Relaxed structures from a DFT study of interstitial He at the coherent twin boundary on (111) in ZnSe (F-43m)

They can include metastable forms and reference structures, such as a clean host or a free molecule. Learned potentials proposed many of the starting structures, and made any amorphous part.

A guest at one site (HeSe120Zn120), relaxed in r2SCAN:
241
Lattice="12.0207 -6.9402 0 0 13.8803 0 0 0 32.7394" pbc="T T T"
Se 6.005 -3.467 2.438
Se 10.018 -3.471 2.441
Se 0 0 2.445
Se 4.006 0 2.441
Se 8.014 0 2.441
Se 2.003 3.469 2.441
Se 6.016 3.473 2.438
Se 10.018 3.471 2.441
Se 0 6.934 2.438
Se 4.007 6.94 2.441
Se 8.015 6.94 2.441
Se 2.003 10.411 2.441
Zn 8.01 -4.624 3.247
Zn 4.012 2.316 3.247
Zn 0 9.249 3.247
Zn 2.004 -1.157 3.266
Zn 6.01 -1.154 3.259
Zn 10.016 -1.158 3.259
Zn 0 2.314 3.266
Zn 8.016 2.313 3.259
Zn 2.005 5.782 3.259
Zn 6.011 5.786 3.259
Zn 10.017 5.784 3.266
Zn 4.005 9.253 3.259
Se 7.989 -4.612 5.701
Se 2.003 -1.156 5.717
Se 6.008 -1.152 5.713
Se 10.015 -1.161 5.713
Se 0 2.313 5.717
Se 4.032 2.328 5.701
Se 8.019 2.314 5.713
Se 2.006 5.779 5.713
Se 6.014 5.788 5.713
Se 10.018 5.784 5.717
Se 0 9.225 5.701
Se 4.002 9.254 5.713
Zn 9.975 -5.758 6.525
Zn 4.005 -2.312 6.535
Zn 8.008 -2.305 6.54
Zn 10.014 1.148 6.54
Zn 2.047 1.182 6.525
Zn 6.021 1.158 6.54
Zn 0 4.624 6.535
Zn 4.013 4.635 6.54
Zn 8.017 4.629 6.535
Zn 2.008 8.088 6.54
Zn 6.001 8.098 6.54
Zn 0 11.518 6.525
He 0 0 7.588
Se 9.984 -5.764 9.005
Se 4.006 -2.312 8.995
Se 8.008 -2.309 8.999
Se 10.017 1.149 8.998
Se 2.038 1.177 9.005
Se 6.018 1.16 8.999
Se 0 4.625 8.995
Se 4.013 4.631 8.998
Se 8.016 4.628 8.995
Se 2.004 8.089 8.999
Se 6.004 8.1 8.998
Se 0 11.528 9.005
Zn 7.994 -4.615 9.833
Zn 1.999 -1.154 9.807
Zn 6.006 -1.153 9.818
Zn 10.017 -1.163 9.818
Zn 0 2.308 9.807
Zn 4.028 2.325 9.833
Zn 8.02 2.316 9.818
Zn 2.005 5.777 9.818
Zn 6.016 5.787 9.818
Zn 10.023 5.787 9.807
Zn 0 9.23 9.833
Zn 4.001 9.256 9.818
Se 8.008 -4.623 12.281
Se 2.003 -1.156 12.264
Se 6.009 -1.155 12.271
Se 10.017 -1.159 12.271
Se 0 2.312 12.264
Se 4.013 2.317 12.281
Se 8.016 2.314 12.271
Se 2.004 5.782 12.271
Se 6.012 5.785 12.271
Se 10.019 5.784 12.264
Se 0 9.247 12.281
Se 4.005 9.254 12.271
Zn 6.005 -3.467 13.094
Zn 10.019 -3.472 13.088
Zn 0 0 13.085
Zn 4.005 -0.001 13.088
Zn 8.014 0 13.087
Zn 2.002 3.468 13.088
Zn 6.016 3.473 13.094
Zn 10.018 3.473 13.088
Zn 0 6.934 13.094
Zn 4.007 6.94 13.087
Zn 8.017 6.94 13.088
Zn 2.003 10.413 13.088
Se 6.009 -3.469 15.546
Se 10.018 -3.471 15.542
Se 0 0 15.54
Se 4.006 0 15.542
Se 8.014 0 15.541
Se 2.003 3.47 15.542
Se 6.012 3.471 15.546
Se 10.018 3.471 15.542
Se 0 6.938 15.546
Se 4.007 6.94 15.541
Se 8.015 6.94 15.542
Se 2.004 10.411 15.542
Zn 10.018 -5.784 16.359
Zn 4.006 -2.312 16.362
Zn 8.015 -2.313 16.359
Zn 2.003 1.156 16.359
Zn 6.01 1.156 16.359
Zn 10.017 1.157 16.359
Zn 0 4.625 16.362
Zn 4.007 4.627 16.359
Zn 8.016 4.628 16.362
Zn 2.004 8.097 16.359
Zn 6.011 8.096 16.359
Zn 0 11.568 16.359
Se 10.018 -5.784 18.813
Se 4.007 -2.313 18.815
Se 8.014 -2.313 18.813
Se 2.003 1.157 18.813
Se 6.01 1.156 18.813
Se 10.017 1.157 18.813
Se 0 4.626 18.815
Se 4.007 4.627 18.813
Se 8.014 4.627 18.815
Se 2.004 8.097 18.813
Se 6.011 8.097 18.813
Se 0 11.567 18.813
Zn 8.014 -4.627 19.63
Zn 2.003 -1.156 19.631
Zn 6.011 -1.157 19.631
Zn 10.017 -1.156 19.631
Zn 0 2.313 19.631
Zn 4.007 2.313 19.63
Zn 8.014 2.313 19.631
Zn 2.004 5.784 19.631
Zn 6.01 5.783 19.631
Zn 10.018 5.784 19.631
Zn 0 9.254 19.63
Zn 4.007 9.253 19.631
Se 8.014 -4.627 22.084
Se 2.003 -1.157 22.084
Se 6.011 -1.157 22.084
Se 10.017 -1.157 22.084
Se 0 2.313 22.084
Se 4.007 2.313 22.084
Se 8.014 2.313 22.084
Se 2.004 5.784 22.084
Se 6.01 5.783 22.084
Se 10.017 5.783 22.084
Se 0 9.254 22.084
Se 4.007 9.253 22.084
Zn 6.011 -3.47 22.907
Zn 10.017 -3.47 22.907
Zn 0 0 22.907
Zn 4.007 0 22.907
Zn 8.014 0 22.907
Zn 2.004 3.47 22.907
Zn 6.01 3.47 22.907
Zn 10.017 3.47 22.907
Zn 0 6.94 22.907
Zn 4.007 6.94 22.907
Zn 8.014 6.94 22.907
Zn 2.003 10.41 22.907
Se 6.011 -3.47 25.366
Se 10.017 -3.47 25.366
Se 0 0 25.366
Se 4.007 0 25.366
Se 8.014 0 25.366
Se 2.004 3.47 25.366
Se 6.01 3.47 25.366
Se 10.017 3.47 25.366
Se 0 6.94 25.366
Se 4.007 6.94 25.366
Se 8.014 6.94 25.366
Se 2.004 10.41 25.366
Zn 8.014 -4.627 26.186
Zn 2.004 -1.157 26.185
Zn 6.011 -1.157 26.185
Zn 10.017 -1.157 26.185
Zn 0 2.313 26.185
Zn 4.007 2.313 26.186
Zn 8.014 2.313 26.185
Zn 2.004 5.783 26.185
Zn 6.01 5.783 26.185
Zn 10.017 5.783 26.185
Zn 0 9.254 26.186
Zn 4.007 9.253 26.185
Se 8.014 -4.627 28.638
Se 2.003 -1.157 28.638
Se 6.011 -1.157 28.638
Se 10.017 -1.157 28.638
Se 0 2.313 28.638
Se 4.007 2.313 28.638
Se 8.014 2.313 28.638
Se 2.004 5.784 28.638
Se 6.01 5.783 28.638
Se 10.018 5.784 28.638
Se 0 9.254 28.638
Se 4.007 9.253 28.638
Zn 10.018 -5.784 29.456
Zn 4.007 -2.313 29.454
Zn 8.014 -2.313 29.455
Zn 2.003 1.157 29.456
Zn 6.01 1.157 29.456
Zn 10.017 1.157 29.455
Zn 0 4.626 29.454
Zn 4.007 4.627 29.455
Zn 8.014 4.627 29.454
Zn 2.004 8.097 29.455
Zn 6.011 8.097 29.455
Zn 0 11.567 29.456
Se 10.018 -5.784 31.91
Se 4.006 -2.313 31.907
Se 8.014 -2.314 31.909
Se 2.003 1.156 31.91
Se 6.01 1.157 31.909
Se 10.017 1.157 31.909
Se 0 4.625 31.908
Se 4.007 4.627 31.909
Se 8.015 4.627 31.908
Se 2.003 8.097 31.909
Se 6.011 8.097 31.909
Se 0 11.568 31.91
Zn 6.009 -3.469 32.724
Zn 10.018 -3.471 32.726
Zn 0 0 32.731
Zn 4.007 0 32.726
Zn 8.014 0 32.726
Zn 2.003 3.47 32.726
Zn 6.012 3.471 32.724
Zn 10.018 3.471 32.726
Zn 0 6.938 32.724
Zn 4.007 6.94 32.726
Zn 8.014 6.94 32.726
Zn 2.003 10.411 32.726

A guest at one site (HeSe120Zn120), relaxed in r2SCAN:
241
Lattice="12.0207 -6.9402 0 0 13.8803 0 0 0 32.7394" pbc="T T T"
Se 6.015 -3.472 2.441
Se 10.023 -3.472 2.44
Se 0.005 -0.001 2.44
Se 4.011 -0.001 2.44
Se 8.013 0.001 2.438
Se 2.008 3.468 2.444
Se 6.013 3.468 2.44
Se 10.022 3.468 2.441
Se 0.005 6.937 2.44
Se 4.011 6.937 2.44
Se 8.023 6.941 2.438
Se 2.008 10.402 2.438
Zn 10.017 -1.156 3.246
Zn 6.019 5.784 3.246
Zn 2.008 12.717 3.246
Zn 8.019 -4.626 3.259
Zn 6.012 -1.159 3.259
Zn 0.004 2.311 3.265
Zn 4.011 2.311 3.265
Zn 8.017 2.314 3.259
Zn 2.008 5.782 3.265
Zn 10.024 5.781 3.259
Zn 0.003 9.25 3.259
Zn 4.013 9.25 3.259
Se 8.021 -4.624 5.712
Se 6.01 -1.158 5.712
Se 9.997 -1.144 5.701
Se 0.005 2.312 5.716
Se 4.011 2.312 5.716
Se 8.015 2.316 5.712
Se 2.008 5.781 5.716
Se 6.039 5.796 5.701
Se 10.027 5.782 5.712
Se 0.002 9.247 5.712
Se 4.013 9.247 5.712
Se 2.008 12.693 5.701
Zn 10.025 -5.784 6.534
Zn 8.008 -2.314 6.54
Zn 11.982 -2.29 6.525
Zn 2.008 1.105 6.525
Zn 6.012 1.157 6.535
Zn 10.016 1.163 6.54
Zn 4.054 4.65 6.525
Zn 8.028 4.626 6.54
Zn 2.008 8.092 6.534
Zn 6.021 8.103 6.54
Zn 0 11.556 6.54
Zn 4.016 11.556 6.54
He 2.008 3.468 7.588
Se 10.023 -5.785 8.995
Se 8.011 -2.312 8.998
Se 11.991 -2.296 9.005
Se 2.008 1.116 9.005
Se 6.013 1.156 8.995
Se 10.015 1.159 8.998
Se 4.045 4.644 9.005
Se 8.025 4.628 8.998
Se 2.008 8.093 8.995
Se 6.021 8.099 8.998
Se 0.004 11.557 8.998
Se 4.012 11.557 8.998
Zn 8.023 -4.625 9.818
Zn 6.009 -1.156 9.818
Zn 10.001 -1.147 9.833
Zn 0.009 2.314 9.807
Zn 4.006 2.314 9.806
Zn 8.013 2.315 9.818
Zn 2.008 5.776 9.807
Zn 6.035 5.793 9.833
Zn 10.028 5.784 9.818
Zn 0.004 9.245 9.818
Zn 4.012 9.245 9.818
Zn 2.008 12.698 9.833
Se 8.02 -4.627 12.271
Se 6.013 -1.158 12.271
Se 10.016 -1.155 12.281
Se 0.005 2.312 12.264
Se 4.01 2.312 12.264
Se 8.016 2.313 12.271
Se 2.008 5.78 12.264
Se 6.02 5.785 12.281
Se 10.023 5.782 12.271
Se 0.004 9.25 12.271
Se 4.011 9.25 12.271
Se 2.008 12.715 12.281
Zn 6.015 -3.472 13.087
Zn 10.024 -3.473 13.087
Zn 0.005 0 13.087
Zn 4.01 0 13.087
Zn 8.013 0.001 13.093
Zn 2.008 3.468 13.085
Zn 6.012 3.468 13.087
Zn 10.021 3.468 13.087
Zn 0.006 6.936 13.087
Zn 4.009 6.936 13.087
Zn 8.023 6.941 13.093
Zn 2.008 10.402 13.093
Se 6.015 -3.472 15.541
Se 10.022 -3.472 15.542
Se 0.004 -0.001 15.542
Se 4.011 -0.001 15.542
Se 8.016 -0.001 15.546
Se 2.008 3.468 15.539
Se 6.014 3.468 15.542
Se 10.021 3.468 15.541
Se 0.005 6.938 15.542
Se 4.01 6.938 15.542
Se 8.02 6.939 15.546
Se 2.008 10.406 15.546
Zn 10.023 -5.785 16.362
Zn 4.011 -2.315 16.359
Zn 8.018 -2.316 16.359
Zn 2.008 1.155 16.359
Zn 6.013 1.156 16.362
Zn 10.022 1.155 16.359
Zn 0.005 4.624 16.359
Zn 4.01 4.624 16.359
Zn 8.018 4.624 16.359
Zn 2.008 8.093 16.362
Zn 6.014 8.095 16.359
Zn 0.004 11.565 16.359
Se 10.022 -5.785 18.815
Se 4.011 -2.315 18.813
Se 8.018 -2.316 18.813
Se 2.008 1.155 18.813
Se 6.014 1.155 18.815
Se 10.022 1.155 18.813
Se 0.004 4.625 18.813
Se 4.011 4.625 18.813
Se 8.018 4.624 18.813
Se 2.008 8.094 18.815
Se 6.014 8.095 18.813
Se 0.004 11.565 18.813
Zn 8.018 -4.629 19.63
Zn 2.008 -1.159 19.63
Zn 6.015 -1.159 19.63
Zn 10.021 -1.159 19.63
Zn 0.005 2.312 19.631
Zn 4.011 2.312 19.631
Zn 8.018 2.311 19.63
Zn 2.008 5.781 19.631
Zn 6.014 5.781 19.63
Zn 10.021 5.781 19.63
Zn 0.004 9.252 19.63
Zn 4.011 9.252 19.63
Se 8.018 -4.629 22.084
Se 2.008 -1.159 22.083
Se 6.015 -1.159 22.084
Se 10.021 -1.159 22.083
Se 0.004 2.311 22.084
Se 4.011 2.311 22.084
Se 8.018 2.311 22.084
Se 2.008 5.781 22.084
Se 6.014 5.781 22.083
Se 10.021 5.781 22.084
Se 0.004 9.251 22.084
Se 4.011 9.251 22.084
Zn 6.014 -3.472 22.907
Zn 10.021 -3.472 22.906
Zn 0.004 -0.002 22.906
Zn 4.011 -0.002 22.906
Zn 8.018 -0.002 22.906
Zn 2.007 3.468 22.907
Zn 6.014 3.468 22.906
Zn 10.021 3.468 22.907
Zn 0.004 6.938 22.906
Zn 4.011 6.938 22.906
Zn 8.018 6.938 22.906
Zn 2.007 10.408 22.906
Se 6.014 -3.472 25.366
Se 10.021 -3.472 25.366
Se 0.004 -0.002 25.366
Se 4.011 -0.002 25.366
Se 8.018 -0.002 25.366
Se 2.008 3.468 25.366
Se 6.014 3.468 25.366
Se 10.021 3.468 25.366
Se 0.004 6.938 25.366
Se 4.011 6.938 25.366
Se 8.018 6.938 25.366
Se 2.008 10.408 25.366
Zn 8.018 -4.629 26.185
Zn 2.008 -1.159 26.185
Zn 6.015 -1.159 26.185
Zn 10.021 -1.159 26.185
Zn 0.004 2.311 26.185
Zn 4.011 2.311 26.185
Zn 8.018 2.311 26.185
Zn 2.008 5.781 26.185
Zn 6.014 5.781 26.185
Zn 10.021 5.781 26.185
Zn 0.004 9.251 26.185
Zn 4.011 9.251 26.185
Se 8.018 -4.629 28.638
Se 2.008 -1.159 28.638
Se 6.015 -1.159 28.638
Se 10.022 -1.159 28.638
Se 0.005 2.311 28.637
Se 4.011 2.311 28.637
Se 8.018 2.311 28.638
Se 2.008 5.781 28.637
Se 6.014 5.781 28.638
Se 10.021 5.781 28.638
Se 0.004 9.252 28.638
Se 4.011 9.252 28.638
Zn 10.022 -5.785 29.454
Zn 4.011 -2.315 29.455
Zn 8.018 -2.316 29.455
Zn 2.008 1.155 29.455
Zn 6.014 1.155 29.454
Zn 10.022 1.155 29.455
Zn 0.004 4.625 29.455
Zn 4.011 4.625 29.455
Zn 8.018 4.625 29.455
Zn 2.008 8.094 29.454
Zn 6.014 8.095 29.455
Zn 0.004 11.565 29.455
Se 10.023 -5.785 31.907
Se 4.011 -2.315 31.909
Se 8.018 -2.315 31.909
Se 2.008 1.155 31.909
Se 6.013 1.155 31.907
Se 10.022 1.155 31.909
Se 0.005 4.624 31.909
Se 4.01 4.624 31.909
Se 8.018 4.625 31.909
Se 2.008 8.093 31.907
Se 6.015 8.095 31.909
Se 0.004 11.565 31.909
Zn 6.015 -3.472 32.726
Zn 10.022 -3.472 32.726
Zn 0.005 -0.002 32.726
Zn 4.011 -0.002 32.726
Zn 8.016 -0.001 32.724
Zn 2.008 3.468 32.73
Zn 6.014 3.468 32.726
Zn 10.022 3.468 32.726
Zn 0.005 6.938 32.726
Zn 4.011 6.938 32.726
Zn 8.02 6.939 32.724
Zn 2.008 10.406 32.724

A guest at one site (HeSe120Zn120), relaxed in r2SCAN:
241
Lattice="12.0207 -6.9402 0 0 13.8803 0 0 0 32.7394" pbc="T T T"
He 2.004 1.157 1.621
Se 10.019 -3.47 2.441
Se 8.028 -0.004 2.441
Se 12.018 0.015 2.441
Se 6.01 3.47 2.441
Se 10.006 3.461 2.441
Se 8 6.936 2.441
Se 4.01 6.955 2.441
Se 2.004 10.412 2.441
Se 6.022 10.401 2.441
Se 4.065 -0.032 2.465
Se 2.004 3.537 2.465
Se 11.964 6.908 2.465
Zn 2.004 -1.157 3.263
Zn 6.052 -1.18 3.278
Zn 10.028 -1.157 3.262
Zn 0 2.315 3.263
Zn 4.008 2.315 3.263
Zn 8.008 2.306 3.262
Zn 12.017 2.324 3.262
Zn 2.004 5.832 3.278
Zn 6 5.783 3.262
Zn 9.976 5.76 3.278
Zn 8.021 9.246 3.262
Zn 4.011 9.264 3.262
Se 8.016 -4.628 5.716
Se 2.004 -1.156 5.717
Se 6.02 -1.161 5.727
Se 10.02 -1.156 5.716
Se 0.001 2.314 5.717
Se 4.007 2.314 5.717
Se 8.012 2.312 5.716
Se 2.004 5.795 5.727
Se 6.008 5.784 5.716
Se 10.008 5.779 5.727
Se 0 9.257 5.716
Se 4.008 9.257 5.716
Zn 10.018 -5.784 6.54
Zn 4.009 -2.312 6.54
Zn 8.022 -2.317 6.546
Zn 2.004 1.157 6.54
Zn 6.011 1.156 6.54
Zn 10.018 1.158 6.538
Zn 0.002 4.628 6.54
Zn 4.006 4.628 6.54
Zn 8.007 4.623 6.546
Zn 2.004 8.107 6.546
Zn 6.011 8.098 6.538
Zn -0.001 11.569 6.54
Se 10.018 -5.783 8.999
Se 4.008 -2.312 8.999
Se 8.017 -2.314 9.003
Se 2.004 1.157 8.999
Se 6.01 1.157 8.999
Se 10.018 1.157 8.998
Se 0.001 4.627 8.999
Se 4.006 4.627 8.999
Se 8.011 4.626 9.003
Se 2.004 8.101 9.003
Se 6.011 8.098 8.998
Se 0 11.568 8.999
Zn 8.015 -4.628 9.819
Zn 2.004 -1.156 9.818
Zn 6.012 -1.157 9.818
Zn 10.02 -1.155 9.819
Zn 0.001 2.314 9.818
Zn 4.007 2.314 9.818
Zn 8.014 2.312 9.819
Zn 2.004 5.785 9.817
Zn 6.009 5.785 9.819
Zn 10.017 5.784 9.817
Zn -0.001 9.256 9.819
Zn 4.009 9.256 9.819
Se 8.014 -4.627 12.271
Se 2.004 -1.156 12.27
Se 6.011 -1.156 12.27
Se 10.018 -1.156 12.271
Se 0 2.314 12.27
Se 4.007 2.314 12.27
Se 8.014 2.313 12.271
Se 2.004 5.784 12.27
Se 6.01 5.784 12.271
Se 10.017 5.784 12.27
Se 0 9.255 12.271
Se 4.008 9.255 12.271
Zn 6.011 -3.469 13.088
Zn 10.018 -3.47 13.087
Zn 0 0.001 13.087
Zn 4.007 0 13.087
Zn 8.014 0 13.088
Zn 2.004 3.471 13.087
Zn 6.01 3.471 13.087
Zn 10.017 3.471 13.088
Zn 0.001 6.941 13.088
Zn 4.007 6.941 13.088
Zn 8.014 6.94 13.088
Zn 2.004 10.411 13.087
Se 6.011 -3.469 15.541
Se 10.018 -3.47 15.54
Se 0 0.001 15.54
Se 4.007 0.001 15.54
Se 8.014 0 15.541
Se 2.004 3.471 15.54
Se 6.01 3.471 15.54
Se 10.017 3.471 15.541
Se 0.001 6.941 15.541
Se 4.007 6.941 15.541
Se 8.014 6.94 15.541
Se 2.004 10.411 15.54
Zn 10.018 -5.783 16.357
Zn 4.007 -2.313 16.357
Zn 8.014 -2.313 16.357
Zn 2.004 1.157 16.357
Zn 6.011 1.157 16.357
Zn 10.018 1.157 16.357
Zn 0 4.627 16.357
Zn 4.007 4.627 16.357
Zn 8.014 4.627 16.357
Zn 2.004 8.098 16.357
Zn 6.011 8.097 16.357
Zn 0 11.568 16.357
Se 10.017 -5.783 18.81
Se 4.007 -2.313 18.81
Se 8.014 -2.313 18.81
Se 2.004 1.157 18.81
Se 6.011 1.157 18.81
Se 10.018 1.157 18.81
Se 0 4.627 18.81
Se 4.007 4.627 18.81
Se 8.014 4.627 18.81
Se 2.004 8.098 18.81
Se 6.011 8.097 18.81
Se 0 11.567 18.81
Zn 8.014 -4.627 19.627
Zn 2.004 -1.156 19.627
Zn 6.011 -1.156 19.627
Zn 10.018 -1.156 19.627
Zn 0 2.314 19.627
Zn 4.007 2.314 19.627
Zn 8.014 2.314 19.627
Zn 2.004 5.784 19.627
Zn 6.01 5.784 19.627
Zn 10.017 5.784 19.627
Zn 0 9.254 19.627
Zn 4.008 9.254 19.627
Se 8.013 -4.627 22.08
Se 2.004 -1.157 22.079
Se 6.011 -1.157 22.08
Se 10.017 -1.155 22.08
Se 0 2.314 22.079
Se 4.007 2.314 22.079
Se 8.015 2.313 22.08
Se 2.004 5.785 22.08
Se 6.011 5.785 22.08
Se 10.017 5.784 22.08
Se -0.001 9.253 22.08
Se 4.008 9.253 22.08
Zn 6.01 -3.47 22.903
Zn 10.016 -3.469 22.9
Zn 0 0 22.901
Zn 4.008 0 22.901
Zn 8.014 0.001 22.903
Zn 2.004 3.471 22.901
Zn 6.012 3.471 22.9
Zn 10.018 3.471 22.903
Zn 0 6.94 22.903
Zn 4.007 6.94 22.903
Zn 8.014 6.941 22.903
Zn 2.004 10.409 22.9
Se 6.01 -3.469 25.363
Se 10.013 -3.467 25.358
Se 0 0 25.359
Se 4.007 0 25.359
Se 8.013 0.001 25.363
Se 2.004 3.471 25.359
Se 6.015 3.473 25.358
Se 10.018 3.471 25.363
Se 0 6.94 25.363
Se 4.007 6.94 25.363
Se 8.015 6.941 25.363
Se 2.004 10.406 25.358
Zn 8.013 -4.626 26.182
Zn 12.017 -4.624 26.171
Zn 6.01 -1.156 26.182
Zn 10.017 -1.156 26.182
Zn 4.011 2.316 26.171
Zn 8.015 2.314 26.182
Zn 2.004 5.783 26.182
Zn 6.011 5.784 26.182
Zn 10.018 5.784 26.182
Zn 0 9.253 26.182
Zn 4.007 9.253 26.182
Zn 2.004 12.719 26.171
Se 8.013 -4.626 28.635
Se 12.013 -4.622 28.621
Se 6.01 -1.156 28.635
Se 10.017 -1.156 28.635
Se 4.015 2.318 28.621
Se 8.015 2.314 28.635
Se 2.004 5.784 28.635
Se 6.011 5.784 28.635
Se 10.018 5.784 28.635
Se 0 9.253 28.635
Se 4.007 9.253 28.635
Se 2.004 12.716 28.621
Zn 2.004 1.157 29.4
Zn 10.017 -5.783 29.452
Zn 4.007 -2.313 29.452
Zn 8.014 -2.313 29.453
Zn 6.011 1.158 29.452
Zn 10.017 1.157 29.453
Zn 0 4.628 29.452
Zn 4.008 4.628 29.452
Zn 8.014 4.628 29.453
Zn 2.004 8.097 29.453
Zn 6.011 8.097 29.453
Zn 0 11.567 29.452
Se 2.004 1.157 31.836
Se 10.015 -5.782 31.907
Se 4.007 -2.315 31.907
Se 8.014 -2.313 31.907
Se 12.019 -2.311 31.907
Se 6.013 1.158 31.907
Se 10.017 1.157 31.907
Se 4.009 4.629 31.907
Se 8.014 4.627 31.907
Se 2.004 8.097 31.907
Se 6.011 8.098 31.907
Se 0 11.565 31.907
Zn 6.012 -3.47 32.726
Zn 10.017 -3.469 32.727
Zn 4.01 -0.001 32.724
Zn 8.015 0 32.726
Zn 2.004 3.474 32.724
Zn 6.011 3.471 32.727
Zn 10.016 3.47 32.726
Zn 0 6.942 32.726
Zn 4.007 6.942 32.726
Zn 8.013 6.94 32.726
Zn 12.018 6.939 32.724
Zn 2.004 10.41 32.727
